Relaxed structures from a DFT study of interstitial H in amorphous In-Ga-Zn oxide (In:Ga:Zn = 2:1:2)

They can include metastable forms and reference structures, such as a clean host or a free molecule. Learned potentials proposed many of the starting structures, and made any amorphous part.

A periodic cell (Ga14HIn28O91Zn28, charge +1), relaxed in HSE06:
162
Lattice="12.712 0 0 0 12.712 0 0 0 12.712" pbc="T T T"
In 6.532 3.398 0.012
O 2.639 2.426 0.073
In 8.888 5.598 0.272
O 8.044 7.465 0.318
In 0.48 11.877 0.332
O 7.932 1.983 0.573
O 9.959 3.65 0.732
O 10.242 0.496 0.759
Zn 11.849 3.821 0.752
O 12.676 5.68 0.864
Zn 3.619 6.364 0.853
In 1.291 8.8 0.911
O 9.725 9.9 0.99
O 7.369 11.773 0.979
O 5.229 2.052 1.058
Zn 6.138 8.287 1.218
O 5.396 6.498 1.416
Zn 3.756 11.152 1.446
H 11.297 6.244 1.504
Ga 10.767 8.564 1.54
O 2.672 4.745 1.612
Zn 6.446 0.594 1.748
O 7.384 4.562 1.705
O 10.416 6.685 1.677
O 1.829 10.779 1.749
O 0.128 0.589 1.786
Zn 3.781 3.05 2.005
O 4.513 9.447 2.017
Zn 8.31 10.504 2.18
In 8.726 3.006 2.384
O 1.818 7.422 2.491
O 12.288 9.12 2.489
O 12.603 3.445 2.564
In 11.012 0.156 2.651
O 4.924 12.121 2.73
Ga 0.939 1.922 2.788
In 1.014 5.322 2.799
Ga 6.125 5.567 2.79
O 6.976 9.278 2.803
O 2.702 1.815 2.969
O 7.253 1.668 3.317
O 5.086 4.021 3.341
O 9.512 11.591 3.281
In 3.508 8.352 3.457
Ga 5.689 10.548 3.476
O 9.849 8.479 3.645
Zn 1.352 10.793 3.608
O 9.958 1.629 3.705
O 9.678 4.468 3.69
Zn 10.403 6.414 3.768
Ga 0.325 8.05 3.802
Zn 3.653 0.4 3.935
O 12.346 6.388 3.931
O 7.251 6.333 4.116
O 4.61 6.735 4.066
Zn 7.978 8.256 4.13
O 12.214 11.61 4.129
Ga 5.931 2.6 4.255
O 0.19 1.706 4.517
O 2.024 4.579 4.46
O 1.73 9.03 4.541
In 10.659 10.207 4.543
In 8.37 0.216 4.564
In 11.1 3.155 4.578
Zn 3.809 5.034 4.629
O 6.931 11.393 4.646
O 4.534 9.742 4.672
O 2.204 12.107 4.773
O 4.832 1.425 5.067
Ga 0.578 0.053 5.232
In 8.329 4.97 5.394
O 6.798 3.546 5.541
Zn 1.41 3.309 5.624
O 12.023 8.746 5.585
O 10.061 6.272 5.802
In 5.817 7.077 5.778
O 9.559 11.351 5.923
O 7.324 8.658 5.992
O 12.231 3.683 6.224
O 9.553 3.467 6.262
O 4.518 5.345 6.419
Zn 1.151 8.733 6.438
O 7.69 0.673 6.514
Zn 5.707 0.633 6.585
Ga 10.964 7.657 6.627
In 4.028 10.091 6.589
In 7.479 10.754 6.576
O 12.611 12.674 6.909
O 7.287 5.934 7.049
O 1.737 2.211 7.123
O 4.637 8.156 7.11
Zn 10.605 12.352 7.137
In 5.796 3.965 7.31
O 2.124 10.155 7.335
O 5.452 11.449 7.258
Zn 8.653 2.147 7.411
In 10.742 4.757 7.389
O 9.743 8.679 7.497
O 1.672 7.332 7.639
Zn 8.034 7.69 7.62
In 12.459 2.151 7.831
O 4.851 2.078 7.883
O 10.437 1.403 8.045
In 3.686 6.536 8.012
O 11.566 6.641 8.058
Ga 3.068 1.651 8.23
O 8.154 10.629 8.536
In 0.988 11.705 8.457
O 2.899 12.572 8.515
O 7.355 3.1 8.587
In 0.684 5.785 8.721
O 2.573 4.954 8.816
O 10.922 11.417 8.815
O 12.187 4.001 8.911
Ga 9.862 9.935 8.852
O 9.576 5.028 9.101
O 5.421 5.126 9.107
Zn 2.207 9.008 9.064
Zn 4.613 11.728 9.101
O 0.158 0.855 9.525
Zn 6.19 1.851 9.508
In 7.534 5.135 9.516
O 0.529 9.957 9.476
O 8.065 7.308 9.61
Zn 10.175 6.955 9.712
O 3.441 7.635 9.8
Zn 7.673 11.906 9.914
O 5.957 0.037 10.033
In 10.82 0.456 10.01
O 2.871 2.288 9.973
O 3.693 10.255 9.993
In 3.943 4.088 10.152
O 10.532 8.91 10.266
Zn 10.809 4.096 10.4
O 0.505 6.637 10.623
O 8.98 0.333 10.969
Ga 12.142 9.76 11.002
In 1.144 1.879 11.067
O 10.746 2.319 11.1
O 5.324 2.72 11.1
Zn 2.331 6.771 11.085
Zn 4.272 8.735 11.159
In 7.806 8.481 11.308
O 7.987 10.517 11.299
Zn 2.702 11.169 11.281
O 7.639 4.678 11.541
O 10.538 5.853 11.465
O 11.513 11.438 11.704
O 1.853 0.093 11.804
O 3.21 5.159 11.77
O 0.403 3.591 11.957
O 1.12 10.127 12.009
In 4.14 1.207 12.097
Ga 12.116 6.579 12.061
O 5.88 9.044 12.077
Zn 6.205 11.006 12.322
Ga 9.537 1.858 12.401
O 4.388 11.87 12.423
In 9.413 11.545 12.47
O 2.9 7.894 12.594
O 12.005 8.358 12.625
Ga 1.997 4.133 12.71

A periodic cell (Ga14HIn28O91Zn28, charge +1), relaxed in r2SCAN:
162
Lattice="12.712 0 0 0 12.712 0 0 0 12.712" pbc="T T T"
In 6.608 3.231 0.041
O 2.567 2.526 0.118
Ga 1.894 4.269 0.073
In 9.061 5.414 0.171
In 0.423 11.88 0.348
O 8.006 1.823 0.662
O 0.421 5.531 0.716
O 10.304 0.341 0.752
O 10.084 3.463 0.766
Zn 3.714 6.317 0.825
O 9.469 9.62 0.806
Zn 11.927 3.808 0.861
In 1.297 8.811 0.953
O 7.355 11.718 1.018
O 5.222 1.966 1.073
O 5.535 6.519 1.32
Zn 5.788 8.431 1.386
O 10.162 6.636 1.515
Ga 10.652 8.442 1.536
Zn 3.693 11.241 1.498
O 7.46 4.514 1.612
O 2.815 4.769 1.692
Zn 6.452 0.534 1.796
O 0.142 0.682 1.754
O 1.776 10.836 1.78
Zn 3.809 3.055 1.979
O 4.322 9.495 2.106
Zn 8.287 10.418 2.179
In 8.767 2.905 2.405
O 12.217 9.114 2.409
O 1.776 7.446 2.541
O 12.691 3.495 2.619
In 11.054 0.145 2.67
Ga 6.215 5.526 2.697
Ga 1 1.942 2.81
O 6.884 9.262 2.827
O 4.92 12.112 2.79
In 1.108 5.359 2.861
O 2.766 1.819 2.995
O 9.512 11.538 3.208
O 7.255 1.613 3.344
O 5.166 4.013 3.326
Zn 10.368 6.289 3.498
O 9.837 8.512 3.503
In 3.428 8.349 3.582
Ga 5.673 10.566 3.585
Zn 1.368 10.815 3.642
O 9.701 4.362 3.665
O 9.992 1.573 3.782
Ga 0.235 8.076 3.781
O 12.291 6.382 3.856
Zn 3.668 0.413 3.999
O 7.298 6.306 3.995
O 4.622 6.749 4.043
Zn 8.019 8.194 4.076
O 12.237 11.629 4.119
Ga 5.946 2.566 4.283
O 0.222 1.719 4.522
In 10.658 10.202 4.479
In 8.405 0.179 4.6
In 11.147 3.139 4.64
O 2.079 4.633 4.552
Zn 3.9 5.008 4.619
O 1.666 9.06 4.561
O 6.936 11.383 4.705
O 4.561 9.691 4.782
O 2.234 12.104 4.819
O 4.846 1.411 5.133
Ga 0.603 0.075 5.242
In 8.338 4.944 5.318
O 12.016 8.773 5.498
O 6.855 3.471 5.559
O 9.962 6.328 5.603
Zn 1.465 3.396 5.741
In 5.834 7.141 5.743
O 7.42 8.61 5.92
O 9.582 11.355 5.886
O 9.576 3.505 6.342
O 12.26 3.682 6.288
O 4.526 5.357 6.435
Zn 1.133 8.716 6.449
Ga 10.954 7.608 6.456
O 7.73 0.683 6.56
In 7.526 10.653 6.603
Zn 5.767 0.648 6.65
In 4.05 10.122 6.701
O 7.205 5.893 6.88
O 12.62 12.708 6.906
Zn 10.609 12.345 7.118
O 1.769 2.246 7.197
In 5.909 4.051 7.335
O 4.793 8.206 7.253
O 2.103 10.153 7.347
O 5.528 11.448 7.332
Zn 8.679 2.139 7.449
O 9.793 8.633 7.439
In 10.674 4.827 7.484
Zn 8.228 7.432 7.548
O 11.813 6.553 7.67
O 1.81 7.39 7.658
In 12.447 2.131 7.84
O 4.91 2.123 7.928
O 10.434 1.347 8.086
In 3.786 6.531 8.061
Ga 3.125 1.641 8.255
O 8.332 10.742 8.521
In 0.969 11.67 8.467
O 2.936 12.547 8.494
O 7.446 3.168 8.646
In 0.742 5.803 8.655
H 6.196 8.188 8.711
O 11.105 11.34 8.736
O 2.61 4.928 8.815
O 9.281 5.856 8.793
Ga 9.98 9.89 8.768
O 12.111 4.024 8.927
O 7.038 7.914 9.128
Zn 2.243 8.965 9.074
O 5.481 5.153 9.207
Zn 4.641 11.769 9.159
O 0.212 0.811 9.524
Zn 6.244 1.913 9.529
O 0.578 9.88 9.517
In 7.557 5.145 9.764
Zn 7.696 11.979 9.85
O 3.515 7.632 9.854
In 10.874 0.316 10.028
O 2.936 2.214 10.045
O 3.742 10.259 10.027
O 5.982 0.098 10.061
In 3.943 4.083 10.199
Zn 10.077 6.989 10.17
O 10.525 8.889 10.253
O 0.522 6.662 10.569
Zn 11.398 3.895 10.712
O 9.011 0.275 10.989
Ga 12.185 9.659 11.03
In 1.156 1.838 11.102
O 10.886 2.122 11.148
O 5.34 2.742 11.133
Zn 2.329 6.8 11.095
In 7.537 8.603 11.072
O 8.357 6.794 11.335
Zn 4.23 8.757 11.257
O 7.808 10.589 11.259
Zn 2.704 11.153 11.3
O 7.997 4.148 11.521
O 10.788 5.594 11.47
O 11.494 11.339 11.683
O 3.181 5.185 11.793
O 1.89 0.081 11.872
O 0.348 3.558 11.873
O 1.144 10.125 12.042
In 4.06 1.239 12.094
Ga 12.253 6.507 12.124
O 5.836 9.035 12.232
Zn 6.155 11.08 12.338
Ga 9.604 1.757 12.419
In 9.361 11.44 12.48
O 4.364 11.879 12.462
O 2.931 7.885 12.642
O 12.034 8.285 12.587

A periodic cell (Ga14HIn28O91Zn28, charge +1), relaxed in HSE06:
162
Lattice="12.712 0 0 0 12.712 0 0 0 12.712" pbc="T T T"
In 6.61 3.231 0.041
O 2.572 2.521 0.089
Ga 1.891 4.258 0.067
In 9.068 5.421 0.169
In 0.44 11.872 0.347
O 8.007 1.838 0.653
O 0.434 5.521 0.691
O 10.287 0.34 0.755
O 10.077 3.47 0.769
Zn 11.927 3.801 0.848
Zn 3.704 6.315 0.822
O 9.498 9.649 0.82
In 1.296 8.802 0.948
O 7.36 11.729 1.016
O 5.233 1.994 1.099
O 5.515 6.521 1.359
Zn 5.783 8.432 1.4
O 10.127 6.651 1.528
Zn 3.7 11.225 1.51
O 7.457 4.51 1.611
Ga 10.646 8.448 1.554
O 2.812 4.76 1.679
Zn 6.453 0.535 1.813
O 0.128 0.639 1.77
O 1.774 10.823 1.772
Zn 3.81 3.072 2.02
O 4.303 9.473 2.106
Zn 8.294 10.428 2.175
In 8.765 2.907 2.396
O 12.225 9.1 2.4
O 1.783 7.442 2.536
O 0.02 3.488 2.572
In 11.033 0.14 2.664
Ga 6.224 5.509 2.697
Ga 0.989 1.924 2.792
In 1.116 5.35 2.85
O 6.881 9.281 2.834
O 4.926 12.1 2.798
O 2.753 1.796 2.964
O 9.5 11.556 3.229
O 7.268 1.626 3.351
O 5.169 4.022 3.352
Zn 10.377 6.256 3.486
O 9.825 8.563 3.492
In 3.418 8.358 3.588
Ga 5.68 10.571 3.605
Zn 1.343 10.815 3.63
O 9.69 4.332 3.68
O 9.988 1.565 3.782
O 12.299 6.375 3.828
Ga 0.234 8.068 3.769
Zn 3.664 0.417 3.998
O 7.28 6.303 4.001
O 4.593 6.779 4.104
Zn 8.019 8.189 4.076
O 12.213 11.631 4.121
Ga 5.961 2.575 4.296
O 0.211 1.727 4.51
O 2.079 4.615 4.534
O 1.654 9.055 4.547
In 10.649 10.213 4.489
In 8.401 0.176 4.605
In 11.093 3.109 4.682
Zn 3.888 5.031 4.651
O 6.938 11.388 4.728
O 4.533 9.721 4.775
O 2.204 12.121 4.787
O 4.862 1.406 5.119
Ga 0.582 0.08 5.229
In 8.332 4.959 5.326
O 9.926 6.363 5.543
O 12.008 8.768 5.485
O 6.852 3.493 5.57
Zn 1.416 3.362 5.69
In 5.839 7.131 5.761
O 7.411 8.611 5.923
O 9.583 11.346 5.898
O 12.232 3.642 6.289
O 9.562 3.535 6.362
Ga 10.949 7.589 6.426
Zn 1.135 8.738 6.439
O 7.742 0.702 6.544
O 4.531 5.357 6.468
Zn 5.777 0.636 6.637
In 7.532 10.641 6.604
In 4.075 10.101 6.704
O 7.209 5.898 6.887
O 12.633 12.7 6.905
Zn 10.62 12.34 7.128
O 1.764 2.253 7.183
In 5.913 4.053 7.348
O 4.8 8.198 7.257
O 2.133 10.163 7.336
O 5.532 11.435 7.325
Zn 8.682 2.143 7.459
In 10.675 4.807 7.518
O 9.818 8.6 7.455
O 11.836 6.498 7.583
Zn 8.223 7.444 7.554
O 1.801 7.406 7.655
In 12.462 2.131 7.849
O 4.914 2.127 7.914
O 10.451 1.356 8.078
In 3.766 6.547 8.056
Ga 3.127 1.661 8.234
O 8.331 10.7 8.512
In 1.005 11.693 8.451
O 2.942 12.572 8.498
In 0.741 5.818 8.642
O 7.444 3.163 8.655
H 6.186 8.169 8.713
O 2.61 4.97 8.84
O 9.293 5.841 8.815
Ga 9.991 9.879 8.765
O 11.081 11.349 8.752
O 12.121 4.027 8.923
O 7.027 7.914 9.133
Zn 2.249 8.988 9.068
O 5.5 5.126 9.226
Zn 4.647 11.774 9.152
O 0.213 0.823 9.526
Zn 6.217 1.911 9.535
O 0.602 9.938 9.518
In 7.569 5.121 9.756
O 3.514 7.645 9.842
Zn 7.714 11.945 9.852
O 6.013 0.083 10.031
In 10.881 0.331 10.023
O 2.931 2.255 10.003
O 3.747 10.274 10.04
In 3.948 4.087 10.201
Zn 10.067 6.998 10.2
O 10.572 8.889 10.238
O 0.527 6.653 10.552
Zn 11.416 3.896 10.714
O 9.033 0.24 10.984
Ga 12.202 9.679 11.025
In 1.2 1.838 11.081
O 10.831 2.138 11.124
Zn 2.342 6.777 11.07
In 7.497 8.591 11.07
O 5.325 2.723 11.156
Zn 4.208 8.761 11.267
O 7.821 10.56 11.269
Zn 2.702 11.166 11.304
O 8.372 6.822 11.354
O 7.964 4.191 11.538
O 10.799 5.595 11.486
O 11.515 11.345 11.703
O 3.18 5.169 11.79
O 1.883 0.086 11.876
O 0.351 3.521 11.87
O 1.152 10.12 12.046
Ga 12.271 6.511 12.112
In 4.074 1.246 12.156
O 5.826 9.033 12.236
Zn 6.167 11.08 12.345
Ga 9.601 1.748 12.422
In 9.379 11.431 12.467
O 4.371 11.9 12.478
O 2.913 7.871 12.628
O 12.054 8.279 12.585

A periodic cell (Ga14HIn28O91Zn28, charge -1), relaxed in r2SCAN:
162
Lattice="12.712 0 0 0 12.712 0 0 0 12.712" pbc="T T T"
Ga 1.889 4.226 0.015
In 8.931 5.697 0.342
O 7.968 7.55 0.276
In 0.448 11.879 0.327
O 7.954 1.972 0.573
O 10 3.609 0.735
O 0.368 5.557 0.692
O 10.286 0.487 0.775
Zn 11.862 3.846 0.77
Zn 3.631 6.334 0.83
In 1.26 8.795 0.941
O 5.261 1.992 0.957
O 9.716 9.872 0.969
O 7.348 11.745 0.979
Zn 6.163 8.297 1.178
O 5.409 6.505 1.388
Zn 3.712 11.145 1.524
O 2.749 4.708 1.641
O 10.403 6.651 1.599
Ga 10.698 8.476 1.56
Zn 6.432 0.576 1.717
O 7.407 4.574 1.707
O 0.167 0.606 1.796
Zn 3.784 2.978 1.829
O 1.787 10.77 1.789
O 4.518 9.447 2.059
Zn 8.3 10.461 2.165
In 8.738 2.986 2.371
O 1.804 7.417 2.518
O 12.246 9.099 2.5
O 12.61 3.463 2.586
In 11.048 0.145 2.665
Ga 0.965 1.942 2.805
In 1.06 5.328 2.799
Ga 6.122 5.563 2.771
O 6.976 9.249 2.813
O 4.927 12.116 2.768
O 2.735 1.811 2.932
O 7.236 1.652 3.285
O 5.095 3.995 3.29
O 9.514 11.566 3.25
In 3.5 8.335 3.478
Ga 5.683 10.519 3.49
Zn 10.441 6.326 3.568
O 9.847 8.462 3.632
Zn 1.353 10.78 3.648
O 9.973 1.613 3.713
O 9.683 4.436 3.676
Ga 0.294 8.037 3.82
Zn 3.663 0.407 3.938
O 12.361 6.349 3.955
O 4.613 6.704 4.046
O 7.252 6.33 4.097
Zn 7.998 8.221 4.126
Ga 5.929 2.594 4.238
O 12.228 11.609 4.15
In 8.373 0.204 4.519
O 0.21 1.704 4.526
O 2.041 4.59 4.489
In 10.657 10.189 4.527
In 11.121 3.15 4.589
Zn 3.852 4.969 4.589
O 1.721 9.024 4.561
O 4.543 9.716 4.721
O 6.917 11.377 4.658
O 2.228 12.104 4.797
O 4.821 1.438 5.084
Ga 0.6 0.059 5.256
In 8.345 4.974 5.378
O 6.792 3.562 5.513
O 12.029 8.735 5.571
Zn 1.45 3.356 5.681
O 10.082 6.242 5.748
In 5.806 7.087 5.77
O 9.56 11.348 5.917
O 7.328 8.653 5.976
O 12.258 3.686 6.242
O 9.557 3.446 6.268
O 7.704 0.718 6.425
O 4.507 5.332 6.399
Zn 1.142 8.703 6.449
Zn 5.742 0.647 6.59
Ga 10.949 7.631 6.585
In 4.018 10.117 6.642
In 7.481 10.751 6.588
O 12.602 12.674 6.92
O 7.287 5.953 7.03
O 1.764 2.2 7.121
O 4.64 8.161 7.142
Zn 10.587 12.368 7.123
In 5.814 3.987 7.317
O 2.084 10.142 7.346
O 5.454 11.482 7.331
Zn 8.631 2.134 7.446
In 10.738 4.754 7.397
O 9.75 8.687 7.459
Zn 8.032 7.704 7.613
O 1.689 7.325 7.653
In 12.471 2.142 7.846
O 4.916 2.048 7.89
O 10.438 1.402 8.044
O 11.578 6.652 8.035
In 3.716 6.51 8.05
Ga 3.122 1.63 8.203
O 2.896 12.547 8.439
In 0.967 11.681 8.497
O 7.376 3.219 8.567
O 8.101 10.569 8.561
In 0.684 5.785 8.746
H 7.525 0.671 8.842
O 2.562 4.901 8.801
Ga 9.833 9.927 8.842
O 10.896 11.412 8.8
O 12.19 3.994 8.928
O 9.6 5.08 9.125
O 5.384 5.209 9.105
Zn 2.169 8.982 9.079
Zn 4.57 11.751 9.164
O 0.172 0.826 9.529
Zn 6.305 1.767 9.501
In 7.53 5.175 9.543
O 0.47 9.894 9.475
O 8.046 7.34 9.585
Zn 10.197 6.955 9.74
O 3.403 7.62 9.833
Zn 7.654 12.073 9.857
In 10.813 0.445 10.022
O 2.952 2.231 9.959
O 3.633 10.239 9.979
In 3.943 4.104 10.194
O 10.466 8.901 10.283
O 5.588 0.092 10.432
Zn 10.828 4.114 10.434
O 0.427 6.673 10.632
O 5.444 2.827 11.012
Ga 12.122 9.704 11.033
O 9.007 0.361 11.065
In 1.206 1.864 11.068
O 10.733 2.328 11.055
Zn 2.236 6.836 11.133
Zn 4.247 8.731 11.168
O 7.904 10.636 11.229
In 7.78 8.575 11.251
Zn 2.736 11.124 11.371
O 10.559 5.838 11.491
O 7.712 4.745 11.575
O 11.492 11.408 11.69
O 1.846 0.066 11.803
O 3.14 5.219 11.761
In 4.238 1.162 11.901
O 0.35 3.491 11.947
O 1.117 10.116 12.019
O 5.844 9.098 12.059
Ga 12.105 6.544 12.173
Zn 6.132 11.095 12.25
Ga 9.575 1.861 12.406
In 9.377 11.545 12.493
O 4.289 11.796 12.53
O 2.904 7.914 12.631
O 12.009 8.349 12.625
O 2.749 2.527 12.658
In 6.578 3.421 12.701

A periodic cell (Ga14HIn28O91Zn28, charge -1), relaxed in HSE06:
162
Lattice="12.712 0 0 0 12.712 0 0 0 12.712" pbc="T T T"
Ga 1.904 4.193 0.009
In 8.934 5.71 0.333
O 7.944 7.538 0.256
In 0.434 11.858 0.335
O 7.97 1.975 0.573
O 10.007 3.598 0.742
O 0.367 5.538 0.676
O 10.285 0.466 0.773
Zn 11.871 3.833 0.766
Zn 3.621 6.322 0.839
In 1.268 8.782 0.936
O 5.287 2.009 0.963
O 9.731 9.879 0.983
O 7.353 11.75 0.974
Zn 6.145 8.297 1.194
O 5.389 6.51 1.431
Ga 10.73 8.474 1.515
Zn 3.713 11.143 1.535
O 2.741 4.685 1.63
O 10.364 6.67 1.606
Zn 6.44 0.576 1.735
O 7.413 4.572 1.695
O 0.147 0.562 1.821
Zn 3.784 2.962 1.835
O 1.781 10.754 1.775
O 4.506 9.443 2.078
Zn 8.304 10.466 2.161
In 8.744 2.994 2.365
O 1.815 7.408 2.508
O 12.253 9.082 2.486
O 12.628 3.452 2.571
In 11.02 0.138 2.666
Ga 0.947 1.919 2.799
In 1.061 5.315 2.787
Ga 6.137 5.544 2.769
O 6.971 9.268 2.819
O 4.929 12.11 2.779
O 2.717 1.794 2.912
O 7.248 1.666 3.293
O 5.103 4.001 3.307
O 9.496 11.577 3.272
In 3.491 8.338 3.49
Ga 5.678 10.52 3.508
Zn 10.435 6.337 3.567
Zn 1.325 10.775 3.632
O 9.969 1.612 3.71
O 9.673 4.427 3.685
O 9.838 8.471 3.681
Ga 0.289 8.029 3.808
Zn 3.653 0.413 3.942
O 12.363 6.344 3.925
O 7.241 6.324 4.099
O 4.591 6.729 4.093
Zn 7.983 8.227 4.133
Ga 5.94 2.602 4.25
O 12.198 11.599 4.152
In 8.359 0.203 4.522
O 0.196 1.704 4.524
O 2.042 4.582 4.473
O 1.708 9.015 4.543
In 10.64 10.188 4.541
In 11.084 3.14 4.606
Zn 3.846 4.988 4.606
O 4.525 9.728 4.728
O 6.91 11.381 4.681
O 2.193 12.114 4.762
O 4.835 1.433 5.073
Ga 0.573 0.051 5.24
In 8.341 4.982 5.383
O 6.79 3.577 5.523
Zn 1.408 3.339 5.642
O 12.03 8.729 5.573
O 10.08 6.235 5.751
In 5.805 7.076 5.781
O 9.558 11.335 5.933
O 7.31 8.657 5.986
O 12.232 3.672 6.234
O 9.55 3.467 6.276
O 7.712 0.737 6.411
O 4.506 5.331 6.424
Zn 1.152 8.717 6.441
Zn 5.75 0.641 6.584
Ga 10.945 7.63 6.576
In 7.487 10.741 6.591
In 4.054 10.091 6.656
O 12.612 12.662 6.917
O 7.282 5.963 7.019
O 1.755 2.225 7.122
Zn 10.599 12.36 7.133
O 4.658 8.15 7.158
In 5.824 3.999 7.325
O 2.119 10.149 7.334
O 5.459 11.474 7.339
Zn 8.633 2.143 7.446
In 10.737 4.767 7.393
O 9.752 8.665 7.478
O 1.696 7.33 7.645
Zn 8.02 7.711 7.625
O 4.919 2.064 7.876
In 12.475 2.158 7.85
O 10.454 1.411 8.034
O 11.594 6.644 8.009
In 3.711 6.518 8.055
Ga 3.124 1.659 8.185
O 2.902 12.579 8.435
In 1.002 11.707 8.474
O 7.38 3.238 8.569
O 8.095 10.547 8.556
In 0.688 5.798 8.734
H 7.523 0.669 8.831
O 2.566 4.936 8.831
Ga 9.83 9.922 8.845
O 10.858 11.426 8.82
O 12.185 4.012 8.909
O 9.595 5.105 9.113
O 5.396 5.205 9.117
Zn 2.18 9.004 9.069
Zn 4.566 11.766 9.168
O 0.172 0.843 9.518
Zn 6.302 1.775 9.495
O 0.494 9.952 9.464
In 7.535 5.176 9.557
O 8.032 7.344 9.603
Zn 10.2 6.967 9.743
O 3.404 7.637 9.825
O 2.955 2.261 9.932
Zn 7.672 12.061 9.855
In 10.816 0.468 10.006
O 3.629 10.261 9.995
In 3.955 4.107 10.194
O 10.516 8.903 10.261
O 5.586 0.102 10.444
Zn 10.814 4.119 10.415
O 0.445 6.663 10.621
O 10.706 2.335 11.045
O 5.457 2.838 11.019
Ga 12.141 9.726 11.012
O 9.032 0.339 11.063
In 1.243 1.847 11.051
Zn 2.262 6.807 11.114
Zn 4.222 8.744 11.18
O 7.915 10.613 11.231
In 7.726 8.567 11.252
Zn 2.722 11.141 11.384
O 10.569 5.836 11.493
O 7.722 4.748 11.578
O 11.498 11.391 11.711
O 1.789 0.051 11.803
O 3.15 5.197 11.764
In 4.293 1.172 11.918
O 0.378 3.44 11.961
O 1.111 10.097 12.021
O 5.826 9.109 12.068
Ga 12.127 6.532 12.154
Zn 6.133 11.099 12.261
Ga 9.588 1.846 12.415
In 9.392 11.524 12.479
O 4.281 11.82 12.542
O 2.789 2.502 12.631
O 2.897 7.897 12.624
O 12.019 8.325 12.629
In 6.608 3.414 12.695

A periodic cell (Ga14HIn28O91Zn28, charge -1), relaxed in r2SCAN:
162
Lattice="12.712 0 0 0 12.712 0 0 0 12.712" pbc="T T T"
H 9.853 3.679 0.045
Ga 1.914 4.402 0.025
O 2.666 2.705 0.165
O 7.981 7.739 0.279
In 8.832 5.879 0.386
O 8.272 2.095 0.455
O 10.359 0.363 0.731
Zn 12.02 3.913 0.664
O 0.378 5.678 0.698
Zn 3.664 6.497 0.808
O 10.115 4.037 0.928
O 5.295 2.034 1.022
In 1.163 8.929 0.983
O 9.792 9.973 1.04
O 7.354 11.797 0.973
Zn 6.244 8.342 1.179
O 5.471 6.531 1.323
Zn 3.816 11.104 1.423
O 10.345 6.74 1.649
O 7.419 4.571 1.716
O 2.802 4.899 1.658
Ga 10.621 8.543 1.738
Zn 6.331 0.535 1.792
O 0.231 0.483 1.883
Zn 3.782 3.125 1.905
O 4.784 9.467 1.969
O 2.263 10.278 2.192
Zn 8.331 10.53 2.194
In 8.756 2.96 2.353
O 12.694 3.47 2.446
O 1.742 7.454 2.518
O 12.225 9.137 2.573
In 11.063 0.092 2.683
Ga 1.006 1.946 2.717
Ga 6.106 5.59 2.741
O 4.937 12.115 2.744
In 1.066 5.377 2.79
O 2.773 1.837 2.943
O 7.102 9.274 2.887
O 7.244 1.655 3.281
O 5.091 4.037 3.316
In 3.443 8.506 3.307
O 9.516 11.589 3.319
Ga 5.74 10.514 3.463
Zn 10.447 6.269 3.574
O 9.981 1.596 3.701
O 9.674 4.387 3.694
O 9.861 8.47 3.687
Ga 0.318 8.027 3.841
Zn 1.353 10.75 3.759
Zn 3.664 0.393 3.911
O 12.347 6.344 3.977
O 4.552 6.807 3.961
O 7.215 6.322 4.113
Ga 5.911 2.6 4.222
Zn 8.021 8.195 4.186
O 12.253 11.598 4.181
O 0.232 1.773 4.467
O 2.023 4.597 4.47
Zn 3.802 5.092 4.54
In 8.361 0.223 4.577
In 11.101 3.12 4.621
O 4.524 9.757 4.644
In 10.684 10.182 4.578
O 1.726 8.955 4.672
O 6.888 11.433 4.669
O 2.258 12.12 4.849
O 4.838 1.412 5.061
Ga 0.627 0.128 5.193
In 8.31 4.939 5.374
O 6.794 3.5 5.534
O 12.007 8.702 5.617
Zn 1.449 3.357 5.655
O 10.05 6.17 5.735
In 5.718 7.126 5.715
O 9.517 11.327 5.913
O 7.269 8.642 6.001
O 9.528 3.382 6.287
O 12.235 3.681 6.264
O 4.473 5.368 6.374
Zn 1.126 8.583 6.491
In 3.942 10.135 6.544
Zn 5.678 0.613 6.598
O 7.668 0.643 6.56
Ga 10.935 7.545 6.564
In 7.447 10.742 6.583
O 12.591 0.013 6.822
O 7.235 5.894 7.024
Zn 10.618 12.35 7.026
O 1.756 2.234 7.113
O 4.533 8.174 7.089
In 5.777 3.994 7.288
O 5.435 11.415 7.285
In 10.682 4.68 7.448
O 9.7 8.604 7.386
O 2.049 10.078 7.374
Zn 8.625 2.096 7.485
Zn 7.993 7.632 7.579
O 1.607 7.263 7.747
In 12.445 2.1 7.786
O 4.853 2.081 7.866
In 3.642 6.514 8.036
O 11.524 6.562 8.041
O 10.413 1.301 8.085
Ga 3.071 1.633 8.222
In 0.989 11.632 8.39
O 2.943 12.533 8.352
O 8.252 10.643 8.518
O 11.134 11.214 8.538
O 7.329 3.112 8.612
Ga 9.935 9.843 8.732
O 2.527 4.887 8.825
In 0.607 5.675 8.821
O 12.055 3.864 9.017
O 5.354 5.145 9.098
Zn 2.183 8.983 9.118
O 9.509 5.018 9.153
Zn 4.556 11.717 9.152
O 0.304 0.731 9.322
Zn 6.134 1.859 9.504
O 7.983 7.314 9.549
In 7.458 5.154 9.564
O 0.618 9.961 9.711
Zn 10.165 6.892 9.751
O 3.448 7.663 9.823
Zn 7.704 11.964 9.813
In 10.994 0.136 9.892
O 5.972 0.025 9.988
O 2.894 2.252 9.99
O 3.528 10.366 10.112
In 3.9 4.116 10.229
O 10.481 8.82 10.188
Zn 10.507 3.938 10.54
O 0.407 6.704 10.621
O 9.097 0.389 10.827
In 1.006 1.994 10.923
O 5.325 2.746 11.102
Zn 2.217 6.913 11.105
Ga 12.079 9.641 11.075
In 7.701 8.574 11.158
Zn 4.157 8.84 11.217
O 7.888 10.623 11.248
Zn 2.487 11.249 11.421
O 11.216 11.27 11.425
O 10.48 5.893 11.518
O 11.761 1.316 11.551
O 7.607 4.855 11.623
O 1.868 0.312 11.842
O 0.423 3.766 11.775
O 3.193 5.34 11.754
Ga 9.793 1.769 12
O 5.823 9.127 11.992
In 3.953 1.281 12.113
Ga 12.067 6.577 12.148
Zn 6.135 11.082 12.274
O 0.892 10.531 12.357
In 9.299 11.545 12.471
O 4.351 11.934 12.459
O 2.815 8.048 12.609
O 12.047 8.39 12.575
In 6.646 3.348 12.693
In 12.635 12.405 12.676
